Relaxed surfaces of SnIn2Se2Te2 (P-3m1)

Miller indices refer to the conventional cell with roughly a = 4.3 Å, c = 14.2 Å. A slab's termination, or an adsorbate's site, needn't be the most stable one. Unless it was free, the lattice is the bulk crystal's, which may come from another functional.

A (0001) slab (2 In, 2 Se, 1 Sn and 2 Te atoms), relaxed in r2SCAN+rVV10:
7
Lattice="4.3639 0 0 -2.182 3.7793 0 0 0 25.1865" pbc="T T F"
Te 2.182 1.26 7.169
In 0 2.52 8.492
Se 0 2.52 11.003
Sn 0 0 12.593
Se 2.182 1.26 14.183
In 2.182 1.26 16.694
Te 0 2.52 18.018
